Relaxed surfaces of OsHf15O32 (P1)

Miller indices refer to the conventional cell with roughly a = 6.7 Å, b = 7.9 Å, c = 10.3 Å, alpha = 90.0°, beta = 90.0°, gamma = 92.0°. A slab's termination, or an adsorbate's site, needn't be the most stable one. Unless it was free, the lattice is the bulk crystal's, which may come from another functional.

A (011) slab (30 Hf, 64 O and 2 Os atoms), relaxed in r2SCAN with the first 41 atoms held:
96
Lattice="6.6956 0 0 -0.2348 13.0239 0 0 0 26.9384" pbc="T T F"
O 2.551 6.525 11.034
O 4.778 3.401 11.231
O 1.31 9.95 11.23
Hf 4.525 5.599 11.537
Hf 1.065 12.108 11.54
O 1.508 1.113 11.704
O 4.718 7.631 11.683
Hf 6.292 2.003 11.831
Hf 2.784 8.517 11.807
Hf 2.801 2.672 11.985
Hf 6.03 9.182 11.989
O 4.109 10.081 12.02
O 0.873 3.574 12.072
Hf 1.059 5.592 12.249
Hf 4.292 12.098 12.24
O 4.331 1.284 12.591
O 0.817 7.787 12.568
O 3.035 4.673 12.763
O 6.255 11.189 12.762
O 5.817 5.458 13.131
O 2.364 11.941 13.114
O 2.982 8.174 13.808
O 6.516 1.645 13.853
O 2.534 2.39 14.171
O 5.771 8.937 14.184
O 1.286 5.819 14.395
O 4.495 12.359 14.399
Hf 4.52 1.498 14.695
Hf 1.049 8.025 14.712
O 4.713 3.51 14.884
O 1.237 10.056 14.873
Hf 2.769 4.385 14.971
Hf 6.012 10.971 14.98
Hf 5.997 5.097 15.129
Hf 2.504 11.633 15.119
O 4.074 5.982 15.214
O 0.611 12.519 15.209
Os 1.027 1.538 15.443
Hf 4.276 8.011 15.399
O 0.805 3.653 15.697
O 4.024 10.214 15.716
O 3.138 3.28 7.513
O -0.157 9.949 7.633
O 6.106 4.127 7.965
O 4.619 7.494 8.015
O 2.689 10.533 7.959
O 1.403 0.92 8.054
Hf 1.395 3.157 8.403
Hf 4.661 9.64 8.403
O 1.546 5.283 8.483
O 4.785 11.734 8.499
O 4.42 1.102 8.584
O 0.97 7.671 8.563
Hf 6.271 6.086 8.668
Hf 2.794 12.49 8.653
Hf 6.324 0.243 8.936
Hf 4.509 3.164 8.937
Hf 2.835 6.804 8.93
Os 1.053 9.689 9.067
O 4.301 5.355 9.442
O 0.854 11.794 9.445
O 6.488 2.208 9.666
O 3.002 8.779 9.68
O 2.591 3.032 9.995
O 5.88 9.337 9.972
O 6.492 5.824 10.634
O 3.031 12.345 10.632
O 5.8 13.003 11.01
O 2.944 0.677 15.927
O 6.245 7.119 15.941
O 5.869 1.223 16.29
O 2.316 7.798 16.324
O 2.983 4.144 16.973
O 6.219 10.589 16.962
O 5.804 4.892 17.295
O 2.31 11.427 17.291
O 1.282 1.839 17.483
O 4.504 8.292 17.499
Hf 2.702 0.361 17.985
Hf 1.076 3.948 18.025
Hf 5.953 6.858 18.016
Hf 4.291 10.458 17.995
Hf 6.026 1.058 18.288
Hf 2.55 7.574 18.296
O 4.386 12.513 18.316
O 4.047 1.867 18.409
O 1.169 5.997 18.373
O 0.563 8.372 18.49
Hf 4.185 3.959 18.557
Hf 0.705 10.467 18.557
O 4.185 6.179 18.923
O 0.697 12.723 18.906
O 6.181 2.993 19.019
O 2.706 9.518 18.997
O 5.654 10.367 19.438
O 2.444 3.814 19.452

A (011) slab (30 Hf, 64 O and 2 Os atoms), relaxed in r2SCAN with the first 43 atoms held:
96
Lattice="6.6956 0 0 -0.2348 13.0239 0 0 0 26.9308" pbc="T T F"
O 6.039 4.093 11.019
O 2.566 10.57 11.006
O 1.554 0.976 11.23
O 4.762 7.515 11.234
Hf 1.316 3.182 11.547
Hf 4.553 9.679 11.53
O 1.504 5.212 11.708
O 4.746 11.69 11.719
Hf 6.279 6.127 11.815
Hf 2.802 12.565 11.806
Hf 6.264 0.254 11.964
O 4.342 1.139 12.049
Hf 2.772 6.79 11.954
O 0.879 7.676 12.044
Hf 4.543 3.168 12.234
Os 1.06 9.718 12.278
O 0.838 11.833 12.532
O 4.292 5.37 12.551
O 2.969 8.837 12.743
O 6.515 2.256 12.757
O 2.61 3.039 13.123
O 5.92 9.487 13.093
O 6.463 5.731 13.808
O 3.003 12.282 13.808
O 2.551 6.525 14.177
O 5.797 13.023 14.17
O 4.778 3.401 14.374
O 1.31 9.95 14.373
Hf 4.525 5.599 14.68
Hf 1.065 12.108 14.683
O 1.508 1.113 14.846
O 4.718 7.631 14.826
Hf 2.784 8.517 14.95
Hf 6.292 2.003 14.974
Hf 2.801 2.672 15.128
Hf 6.03 9.182 15.131
O 0.873 3.574 15.215
O 4.109 10.081 15.163
Hf 1.059 5.592 15.392
Hf 4.292 12.098 15.383
O 4.331 1.284 15.734
O 0.817 7.787 15.711
O 6.255 11.189 15.905
O 6.627 0.86 7.501
O 3.161 7.378 7.487
O 2.884 1.69 7.937
O 6.12 8.213 7.935
O 1.412 5.026 8.029
O 4.662 11.531 8.036
Hf 4.877 0.729 8.38
Hf 1.409 7.245 8.373
O 1.573 9.352 8.449
O 5.025 2.836 8.47
O 4.423 5.217 8.581
O 0.969 11.731 8.595
Hf 3.045 3.632 8.651
Hf 6.306 10.146 8.676
Hf 1.292 0.755 8.932
Hf 6.332 4.349 8.941
Hf 4.52 7.262 8.916
Hf 2.876 10.853 8.935
O 1.083 2.906 9.45
O 4.356 9.434 9.467
O 6.485 6.314 9.64
O 3.04 12.81 9.649
O 6.064 0.586 9.978
O 2.607 7.098 9.958
O 3.27 3.403 10.621
O -0.128 9.881 10.665
O 3.035 4.686 15.936
O 5.793 5.376 16.304
O 2.344 11.845 16.29
O 3.009 8.188 16.943
O 6.494 1.689 16.971
O 2.562 2.433 17.256
O 5.795 8.979 17.283
O 1.295 5.874 17.493
O 4.51 12.381 17.497
Hf 4.611 1.519 17.944
Hf 2.707 4.387 18.007
Hf 1.08 8.005 18.005
Hf 5.959 10.939 17.998
Hf 6.015 5.117 18.265
O 1.169 10.076 18.339
Hf 2.544 11.642 18.256
O 4.63 3.525 18.365
O 0.608 12.46 18.437
Os 1.083 1.468 18.501
O 4.026 5.914 18.47
Hf 4.19 8.014 18.543
O 0.905 3.71 18.777
O 4.187 10.262 18.897
O 2.894 0.621 18.96
O 6.179 7.068 18.987
O 6.086 1.386 19.348
O 2.443 7.915 19.43

A (01-1) slab (30 Hf, 64 O and 2 Os atoms), relaxed in r2SCAN with the first 42 atoms held:
96
Lattice="6.6956 0 0 0.3001 13.0494 0 0 0 26.9238" pbc="T T F"
O 3.603 3.02 11.212
O 0.395 9.546 11.216
Hf 3.337 0.812 11.499
Hf 6.847 7.347 11.573
O 0.335 5.318 11.699
O 3.838 11.853 11.737
Hf 5.092 4.441 11.794
Hf 1.9 10.963 11.793
Hf 1.626 3.752 11.969
O 3.199 9.399 12.034
Hf 5.127 10.283 11.962
O 6.385 2.865 12.065
Hf 6.564 0.841 12.228
Hf 3.339 7.381 12.248
O 6.632 11.693 12.545
O 3.119 5.165 12.561
O 1.854 1.735 12.738
O 5.33 8.263 12.765
O 4.642 0.986 13.105
O 1.446 7.521 13.128
O 5.286 4.821 13.797
O 2.108 11.323 13.795
O 1.385 4.005 14.173
O 4.931 10.509 14.188
O 0.119 0.586 14.366
O 3.537 7.142 14.43
Hf 3.351 4.927 14.685
Hf 6.893 11.428 14.689
O 3.55 2.905 14.865
Hf 5.12 8.53 14.933
O 0.42 9.381 14.86
Hf 1.617 1.993 14.952
Hf 4.843 1.325 15.114
O 6.488 6.97 15.148
O 2.91 0.433 15.217
Os 1.627 7.817 15.163
Hf 6.598 4.921 15.374
Hf 3.402 11.45 15.375
O 6.339 2.737 15.698
O 3.134 9.264 15.661
O 1.878 5.851 15.922
O 5.379 12.365 15.887
O 2.002 3.142 7.491
O 5.464 9.773 7.509
O 5.023 2.304 7.947
O 0.265 5.499 8.041
O 1.72 8.836 7.95
O 3.701 12.048 8.128
Hf 0.272 3.281 8.394
Hf 3.71 9.783 8.402
O 3.874 7.698 8.451
O 0.46 1.165 8.634
O 3.265 5.314 8.584
Hf 5.155 0.391 8.682
Hf 1.877 6.889 8.658
O 6.842 11.859 8.666
Hf 3.366 3.252 8.922
Hf 5.177 6.185 8.942
Hf 6.844 9.794 8.936
Os 2.033 12.703 8.967
O 3.149 1.115 9.39
O 6.619 7.627 9.448
O 5.329 4.218 9.643
O 2.167 10.749 9.658
O 1.46 3.474 9.974
O 4.918 9.932 9.98
O 5.288 0.601 10.632
O 2.105 7.13 10.628
O 4.861 6.458 11.007
O 1.631 12.995 10.963
O 4.656 5.197 16.288
O 1.45 11.686 16.304
O 1.833 2.351 16.941
O 5.337 8.862 16.913
O 1.434 8.09 17.226
O 4.625 1.549 17.277
O 0.139 4.668 17.473
O 3.64 11.18 17.461
Hf 3.4 9.022 17.942
Hf 6.617 2.505 17.995
Hf 1.59 6.119 17.977
Hf 5.082 12.631 17.974
O 6.699 0.454 18.32
Hf 4.875 5.399 18.262
O 3.492 6.981 18.335
Hf 1.68 11.914 18.271
O 2.893 4.595 18.43
Hf 3.031 2.496 18.53
Hf 6.513 9.024 18.52
O 6.387 11.127 18.456
O 3.011 0.251 18.883
O 6.517 6.808 18.875
O 5.03 3.459 18.979
O 1.826 9.96 18.962
O 1.287 2.613 19.423
O 4.768 9.148 19.385

A (101) slab (30 Hf, 64 O and 2 Os atoms), relaxed in r2SCAN with the first 40 atoms held:
96
Lattice="7.9574 0 0 0.247 12.3253 0 0 0 25.77" pbc="T T F"
O 5.018 6.15 10.798
O 1.151 12.309 10.771
O 7.973 3.437 10.973
O 4.12 9.602 10.963
Hf 6.147 4.531 11.333
Hf 2.293 10.697 11.334
Hf 7.515 1.391 11.402
Hf 3.661 7.554 11.409
Os 0.3 7.98 11.545
Hf 4.096 1.811 11.56
Hf 5.753 10.982 11.636
Hf 1.599 4.872 11.653
O 7.716 5.952 12.002
O 3.892 12.093 11.997
O 2.72 3.201 12.169
O 6.834 9.343 12.158
O 5.926 2.586 12.419
O 2.093 8.725 12.401
O 3.007 5.946 12.65
O 7.086 12.138 12.662
O 0.691 1.572 13.108
O 4.763 7.739 13.124
O 5.731 4.936 13.406
O 1.853 11.119 13.361
O 0.933 4.36 13.615
O 5.048 10.501 13.587
O 8.025 7.765 13.675
O 3.889 1.612 13.776
Hf 2.05 2.708 14.117
Hf 6.16 8.865 14.081
Hf 7.522 5.731 14.222
Hf 3.69 11.895 14.216
Hf 4.101 6.148 14.364
Hf 1.628 9.176 14.435
Hf 0.256 12.313 14.363
Hf 5.5 3.003 14.481
O 3.651 4.102 14.81
O 7.768 10.267 14.794
O 6.604 1.365 14.983
O 2.705 7.502 14.971
O 0.938 5.181 7.567
O 5.011 11.331 7.576
O 1.87 2.358 7.846
O 5.13 1.921 7.895
O 6.001 8.482 7.893
O 1.262 8.094 7.95
O 4.037 5.33 8.108
O 8.116 11.468 8.102
Hf 6.047 0.195 8.498
Hf 2.192 6.367 8.515
Hf 3.737 3.114 8.592
Hf 7.811 9.287 8.629
Hf 0.424 3.676 8.766
Hf 4.496 9.828 8.777
Hf 1.506 0.468 8.852
Hf 5.613 6.611 8.884
O 7.713 1.623 9.162
O 6.738 4.917 9.239
O 3.845 7.779 9.18
O 2.838 11.047 9.233
O 2.086 4.392 9.683
O 6.179 10.536 9.66
O 3.045 1.515 9.842
O 7.145 7.718 9.949
O 4.748 3.4 10.336
O 0.834 9.556 10.429
O 5.7 0.594 10.53
O 1.796 6.775 10.557
O 1.828 0.801 15.233
O 5.941 6.946 15.193
O 3.048 10.275 15.413
O 6.954 4.1 15.461
O 0.583 6.194 15.942
O 4.714 12.161 15.923
O 1.521 3.2 16.102
O 5.711 9.303 16.085
O 4.901 2.618 16.517
O 1.077 8.833 16.536
O 8.024 12.033 16.541
O 3.954 5.932 16.631
Hf 2.207 7.148 16.922
Hf 6.058 0.907 16.954
Hf 3.251 3.839 16.992
Os 8.001 4.613 17.046
Hf 7.373 10.045 16.992
Hf 5.594 7.413 17.219
Hf 4.033 10.628 17.178
Hf 1.435 1.185 17.298
O 3.761 8.414 17.677
O 7.578 1.962 17.809
O 1.78 5.202 17.84
O 6.636 5.655 17.76
O 5.915 11.338 17.922
O 2.617 11.77 17.879
O 2.76 2.36 18.182
O 6.868 8.52 18.2

A (10-1) slab (30 Hf, 64 O and 2 Os atoms), relaxed in r2SCAN with the first 40 atoms held:
96
Lattice="7.9574 0 0 -0.2031 12.2906 0 0 0 25.7903" pbc="T T F"
O 2.985 1.228 10.815
O 6.839 7.396 10.794
O 5.941 3.95 10.954
O 1.841 10.124 10.961
Hf 4.079 2.875 11.331
Hf 0.009 9.02 11.329
Hf 5.506 5.987 11.429
Hf 1.374 12.17 11.388
Hf 2.046 5.595 11.565
Hf 5.922 11.739 11.568
Hf 7.5 2.574 11.654
Hf 3.443 8.715 11.651
O 5.709 1.505 12.046
O 1.606 7.618 12.009
O 0.62 4.264 12.236
O 4.562 10.339 12.188
O 3.873 4.809 12.413
O 7.748 10.963 12.42
O 0.911 1.46 12.657
O 4.801 7.571 12.666
O 6.587 5.794 13.139
O 2.495 11.957 13.124
O 3.629 2.446 13.382
O 7.521 8.577 13.373
O 2.752 9.189 13.619
O 6.856 3.116 13.655
O 1.846 5.763 13.801
O 5.701 11.934 13.787
Os 0.053 4.677 14.132
Hf 3.871 10.834 14.143
Hf 5.478 1.696 14.249
Hf 1.381 7.803 14.221
Hf 2.028 1.243 14.37
Hf 5.913 7.353 14.36
Hf 3.414 4.379 14.465
Hf 7.29 10.518 14.462
O 1.549 3.304 14.813
O 5.471 9.421 14.819
O 4.516 6.02 14.997
O 0.466 12.149 14.995
O 6.863 2.177 7.593
O 2.744 8.383 7.582
O 7.766 5.036 7.846
O 3.096 5.477 7.918
O 3.667 11.223 7.859
O 6.953 11.753 8.022
O 5.848 8.235 8.097
O 1.904 2.104 8.156
Hf 4.023 7.206 8.515
Os 0.136 1.116 8.591
Hf 1.67 4.306 8.595
Hf 5.56 10.49 8.614
Hf 6.315 3.719 8.788
Hf 2.229 9.889 8.77
Hf 3.507 0.78 8.867
Hf 7.413 6.937 8.854
O 4.649 2.502 9.213
O 5.671 5.76 9.181
O 0.587 8.638 9.238
O 1.541 11.95 9.215
O 0.082 3.036 9.678
O 3.915 9.199 9.675
O 0.988 5.869 9.854
O 4.839 12.016 9.879
O 2.662 3.986 10.369
O 6.556 10.139 10.353
O 7.706 0.63 10.545
O 3.658 6.799 10.545
O 3.858 0.462 15.241
O 7.769 6.511 15.199
O 0.726 9.386 15.447
O 4.799 3.25 15.461
O 6.502 1.373 15.948
O 2.427 7.531 15.939
O 7.429 4.228 16.069
O 3.399 10.36 16.109
O 2.832 4.765 16.549
O 6.713 10.91 16.547
O 1.84 1.488 16.587
O 5.741 7.601 16.593
Hf 0.088 0.327 16.934
Hf 3.956 6.465 16.933
Hf 1.166 3.536 16.973
Hf 5.073 9.661 17.017
Hf 5.82 2.975 17.206
Hf 1.746 9.1 17.195
Hf 3.495 0.063 17.281
Hf 7.349 6.182 17.264
O 5.531 5.154 17.707
O 1.464 11.319 17.693
O 4.417 1.779 17.888
O 7.688 2.214 17.928
O 0.339 7.908 17.86
O 3.621 8.338 17.939
O 0.647 5.007 18.202
O 4.557 11.163 18.212
